Relaxed structures: Mg4SSe2Te

The S and Te atoms of Mg4SSe2Te were arranged in different patterns on the sites that they share. All patterns used one cell of 24 atoms with 6 of these sites, and the atoms and the lattice relaxed.

Mg4SSe2Te (C222), P-4m2 order, relaxed in HSE06 (VASP):
{"group": "C222", "cell": {"a": 6.027, "b": 6.028, "c": 11.867}, "sites": [["Mg", "4k", 0.25, 0.25, 0.392], ["Mg", "4k", 0.25, 0.25, 0.8536], ["S", "2d", 0, 0, 0.5], ["Se", "4j", 0, 0.5, 0.2698], ["Te", "2a", 0, 0, 0]]}

Mg4SSe2Te (started in C222), P-4m2 order, relaxed in PBEsol (VASP):
{"group": "P-4m2", "cell": {"a": 4.262, "c": 11.796}, "sites": [["Mg", "2g", 0, 0.5, 0.3927], ["Mg", "2g", 0, 0.5, 0.8531], ["S", "1d", 0, 0, 0.5], ["Se", "2f", 0.5, 0.5, 0.2705], ["Te", "1a", 0, 0, 0]]}

Mg4SSe2Te (started in C222), P-4m2 order, relaxed in r2SCAN (VASP):
{"group": "P-4m2", "cell": {"a": 4.263, "c": 11.843}, "sites": [["Mg", "2g", 0, 0.5, 0.3922], ["Mg", "2g", 0, 0.5, 0.8533], ["S", "1d", 0, 0, 0.5], ["Se", "2f", 0.5, 0.5, 0.2701], ["Te", "1a", 0, 0, 0]]}

Mg4SSe2Te (C222), C222 order, relaxed in PBEsol (VASP):
{"group": "C222", "cell": {"a": 5.972, "b": 18.034, "c": 11.931}, "sites": [["Mg", "4k", 0.25, 0.25, 0.3601], ["Mg", "4k", 0.25, 0.25, 0.8848], ["Mg", "8l", 0.223, 0.4087, 0.1239], ["Mg", "8l", 0.2245, 0.0755, 0.6303], ["S", "2d", 0, 0, 0.5], ["S", "4g", 0, 0.328, 0], ["Se", "4j", 0, 0.5, 0.2474], ["Se", "8l", 0.0031, 0.1663, 0.7585], ["Te", "2a", 0, 0, 0], ["Te", "4h", 0, 0.3382, 0.5]]}

Mg4SSe2Te (C2), relaxed in PBEsol (VASP):
{"group": "C2", "cell": {"a": 6.001, "b": 17.898, "c": 11.968, "beta": 90.01}, "sites": [["Mg", "4c", 0.2261, 0.7414, 0.1268], ["Mg", "4c", 0.2309, 0.0758, 0.6261], ["Mg", "4c", 0.2321, 0.9249, 0.3703], ["Mg", "4c", 0.2322, 0.9246, 0.8769], ["Mg", "4c", 0.2432, 0.2506, 0.3557], ["Mg", "4c", 0.2473, 0.5828, 0.8872], ["S", "2a", 0, 0.0039, 0], ["S", "2a", 0, 0.6629, 0], ["S", "2b", 0, 0.9992, 0.5], ["Se", "4c", 0.0007, 0.5028, 0.7553], ["Se", "4c", 0.0019, 0.1604, 0.7582], ["Se", "4c", 0.0026, 0.8364, 0.2442], ["Te", "2a", 0, 0.331, 0], ["Te", "2b", 0, 0.3372, 0.5], ["Te", "2b", 0, 0.6662, 0.5]]}

Mg4SSe2Te (C2), relaxed in r2SCAN (VASP):
{"group": "C2", "cell": {"a": 6.006, "b": 17.934, "c": 11.985, "beta": 90.01}, "sites": [["Mg", "4c", 0.2266, 0.7416, 0.1266], ["Mg", "4c", 0.2305, 0.0758, 0.6267], ["Mg", "4c", 0.2321, 0.9246, 0.8767], ["Mg", "4c", 0.2322, 0.9248, 0.3702], ["Mg", "4c", 0.2439, 0.2505, 0.3563], ["Mg", "4c", 0.2474, 0.5829, 0.8869], ["S", "2a", 0, 0.0039, 0], ["S", "2a", 0, 0.663, 0], ["S", "2b", 0, 0.9993, 0.5], ["Se", "4c", 0.0005, 0.5027, 0.7554], ["Se", "4c", 0.0016, 0.1607, 0.7581], ["Se", "4c", 0.0021, 0.8363, 0.2443], ["Te", "2a", 0, 0.3313, 0], ["Te", "2b", 0, 0.3372, 0.5], ["Te", "2b", 0, 0.6656, 0.5]]}
